Relaxed surfaces of HgZn4Se5 (I-4)

Miller indices refer to the conventional cell with roughly a = 9.1 Å, c = 5.7 Å. A slab's termination, or an adsorbate's site, needn't be the most stable one. Unless it was free, the lattice is the bulk crystal's, which may come from another functional.

A (120) slab (6 Hg, 30 Se and 24 Zn atoms), relaxed in r2SCAN+rVV10:
60
Lattice="5.745 0 0 0 20.252 0 0 0 24.5114" pbc="T T F"
Se 1.651 0.063 6.824
Se 1.322 11.965 6.987
Se 1.281 16.377 7.005
Se 1.406 4.058 7.103
Se 1.45 8.06 7.095
Hg 2.496 14.179 7.626
Zn 2.574 2.078 7.705
Zn 2.547 10.069 7.743
Zn 2.557 18.272 7.667
Zn 2.545 6.049 7.756
Hg 0.165 0.007 8.978
Zn 0.084 4.051 9.132
Zn 0.075 8.122 9.087
Zn 0.098 12.102 9.08
Zn 0.098 16.222 9.117
Se 4.47 6.086 9.168
Se 4.323 2.124 9.32
Se 4.387 10.114 9.27
Se 4.515 14.162 9.303
Se 4.313 18.142 9.272
Se 1.626 12.173 11.042
Se 1.399 3.917 11.232
Se 1.378 8.221 11.2
Zn 2.974 14.225 11.229
Se 1.516 16.209 11.163
Zn 2.938 10.11 11.272
Zn 2.953 18.209 11.328
Se 1.6 20.242 11.291
Zn 2.958 2.02 11.371
Hg 2.933 6.074 11.37
Hg 0.061 12.153 13.141
Zn 0.086 16.206 13.14
Zn 0.08 0.018 13.183
Zn 0.065 8.117 13.24
Se 4.472 18.237 13.22
Se 4.388 2.017 13.349
Zn 0.101 4.002 13.283
Se 4.25 10.006 13.312
Se 4.271 14.31 13.28
Se 4.498 6.054 13.469
Se 1.44 0.084 15.239
Se 1.643 4.064 15.209
Se 1.515 8.113 15.241
Se 1.451 16.103 15.191
Se 1.597 12.141 15.343
Zn 2.971 2.005 15.395
Zn 2.97 6.125 15.431
Zn 2.948 10.105 15.425
Zn 2.956 14.176 15.379
Hg 3.038 18.22 15.534
Zn 5.419 8.158 16.768
Zn 5.417 12.177 16.755
Zn 5.446 16.149 16.806
Zn 5.429 20.207 16.845
Hg 5.369 4.048 16.886
Se 4.323 10.167 17.416
Se 4.279 14.169 17.408
Se 4.154 1.85 17.507
Se 4.195 6.262 17.525
Se 4.523 18.164 17.688

A (312) slab (6 Hg, 30 Se and 24 Zn atoms), relaxed in r2SCAN+rVV10 with the first 20 atoms held:
60
Lattice="7.019 0 0 2.3166 16.5519 0 0 0 24.5639" pbc="T T F"
Se 2.263 9.027 11.126
Zn 4.645 3.322 11.235
Zn 7.029 9.962 11.249
Se 4.814 15.67 11.236
Hg 0 0 11.261
Se 6.993 2.648 11.273
Zn 2.307 6.589 11.273
Se 7.002 12.414 11.261
Zn 4.69 13.23 11.288
Se 4.601 5.759 11.409
Se 3.439 2.411 13.155
Zn 1.185 3.346 13.277
Se 1.158 5.798 13.289
Zn 5.865 6.615 13.316
Se 5.99 9.054 13.264
Hg 3.492 9.936 13.289
Se 3.466 12.584 13.301
Zn 8.138 13.258 13.263
Zn 5.8 16.525 13.301
Se 8.093 15.695 13.438
Se 4.628 5.725 6.849
Se 7.272 12.374 7.032
Se 7.047 2.562 7.15
Se 2.428 9.106 7.076
Se 4.686 15.979 7.053
Hg 5.032 13.493 7.648
Zn 0.258 0.268 7.734
Zn 4.937 3.521 7.699
Zn 2.671 6.812 7.668
Zn 7.384 10.106 7.728
Zn 3.475 0.01 9.139
Hg 5.721 6.536 9.099
Zn 3.445 9.911 9.133
Se 8.063 15.625 9.107
Zn 1.137 3.285 9.184
Zn 8.139 13.153 9.168
Se 3.471 2.47 9.271
Se 1.254 5.729 9.252
Se 5.797 9.206 9.264
Se 3.422 12.352 9.384
Se 7.082 2.439 15.241
Se 6.921 12.338 15.174
Se 4.615 5.901 15.294
Se 4.611 15.709 15.303
Zn 2.255 6.6 15.377
Zn 6.95 9.899 15.387
Zn 4.648 13.228 15.379
Zn 9.306 16.546 15.428
Hg 4.53 3.234 15.469
Se 2.235 9.055 15.451
Zn 6.169 6.872 16.823
Zn 3.849 10.122 16.839
Zn 3.739 0.262 16.859
Zn 1.431 3.521 16.862
Hg 8.515 13.516 16.893
Se 1.2 5.819 17.428
Se 5.926 9.151 17.458
Se 3.75 12.41 17.482
Se 8.194 15.997 17.523
Se 3.393 2.464 17.706

A (130) slab (8 Hg, 40 Se and 32 Zn atoms), relaxed in r2SCAN+rVV10 with the first 26 atoms held:
80
Lattice="11.4901 0 0 2.8725 14.3203 0 0 0 25.5963" pbc="T T F"
Zn 2.873 13.787 11.071
Zn 8.618 13.787 11.071
Se 4.309 1.432 11.366
Se 10.054 1.432 11.366
Zn 5.746 3.397 11.661
Zn 11.491 3.397 11.661
Se 4.422 5.411 12.058
Se 10.167 5.411 12.058
Zn 5.744 7.455 12.265
Zn 11.489 7.455 12.265
Se 4.195 9.332 12.481
Se 9.94 9.332 12.481
Hg 5.745 11.456 12.798
Hg 11.49 11.456 12.798
Se 4.195 13.581 13.115
Se 9.94 13.581 13.115
Zn 2.872 1.137 13.331
Zn 8.617 1.137 13.331
Se 1.55 3.181 13.538
Se 7.295 3.181 13.538
Zn 2.873 5.195 13.935
Zn 8.618 5.195 13.935
Se 1.436 7.16 14.23
Se 7.181 7.16 14.23
Zn 2.873 9.125 14.525
Zn 8.618 9.125 14.525
Se 4.147 1.979 7.147
Se 9.707 2.206 7.264
Se 4.37 6.041 7.569
Se 10.09 6.137 7.609
Hg 11.476 0.666 7.929
Zn 5.227 3.831 7.986
Zn 11.037 4.047 8.149
Se 4.156 9.899 8.329
Se 9.982 10.024 8.392
Zn 5.371 7.858 8.675
Zn 11.122 7.967 8.715
Se 9.945 13.981 9.033
Zn 3.173 1.718 9.219
Zn 5.446 11.595 9.234
Zn 11.066 11.934 9.318
Se 4.605 13.895 9.284
Zn 8.477 1.582 9.403
Se 1.35 3.52 9.63
Se 7.05 3.591 9.611
Hg 3.011 5.62 9.77
Hg 8.695 5.647 9.816
Se 7.127 7.794 10.278
Se 12.89 7.754 10.287
Zn 2.882 9.689 10.412
Zn 8.673 9.69 10.395
Se 7.311 11.722 10.684
Se 13.064 11.759 10.655
Se 13.058 11.143 14.948
Se 7.318 11.201 14.906
Zn 2.884 13.204 15.18
Zn 8.671 13.244 15.205
Se 4.263 0.834 15.319
Se 10.007 0.802 15.309
Hg 5.883 2.961 15.834
Hg 11.564 2.957 15.771
Se 9.919 5.005 15.989
Se 4.225 5.069 15.964
Zn 11.345 7.018 16.193
Se 4.618 9.014 16.307
Zn 11.054 10.986 16.284
Zn 6.052 6.86 16.379
Zn 5.456 11.311 16.357
Se 9.937 8.935 16.565
Zn 8.246 0.645 16.907
Zn 2.499 0.712 16.897
Se 9.978 12.898 17.206
Se 4.159 13.002 17.266
Zn 2.419 4.59 17.453
Zn 8.093 4.71 17.609
Hg 2.859 7.954 17.666
Se 1.452 2.515 18.007
Se 7.259 2.488 18.008
Se 12.576 6.425 18.339
Se 7.014 6.563 18.451

A (211) slab (4 Hg, 20 Se and 16 Zn atoms), relaxed in r2SCAN+rVV10 with the first 15 atoms held:
40
Lattice="7.019 0 0 3.4922 10.1409 0 0 0 26.8634" pbc="T T F"
Zn 7.041 0.815 11.071
Se 2.334 0.01 11.208
Zn 5.853 7.746 11.686
Se 8.107 6.805 11.753
Zn 8.151 4.446 12.384
Se 3.426 3.66 12.684
Zn 3.47 1.238 13.001
Se 5.817 0.585 13.173
Hg 9.336 8.129 13.691
Se 4.814 7.259 13.842
Zn 4.69 4.88 14.381
Se 7.002 4.074 14.518
Zn 7.029 1.669 14.996
Se 2.263 0.729 15.064
Zn 5.8 8.51 15.695
Se 6.181 9.252 6.995
Se 8.355 6.088 7.714
Hg 3.934 9.605 7.875
Se 3.505 2.78 8.153
Zn 6.301 7.142 8.2
Zn 1.532 3.953 8.764
Zn 3.314 0.544 8.996
Se 9.095 9.711 9.466
Zn 9.285 7.191 9.684
Se 4.661 6.604 9.843
Hg 4.512 3.871 10.319
Se 7.117 3.196 10.503
Se 8.103 7.725 15.958
Zn 8.113 5.33 16.422
Se 3.463 4.583 16.454
Se 5.919 1.078 17.058
Hg 3.45 2 17.252
Zn 5.073 5.776 17.802
Se 4.638 8.137 17.808
Zn 9.253 8.832 17.908
Zn 7.264 2.491 18.427
Se 7.101 4.868 18.574
Zn 6.236 9.458 19.179
Se 2.193 1.647 19.483
Se 8.202 8.551 19.944
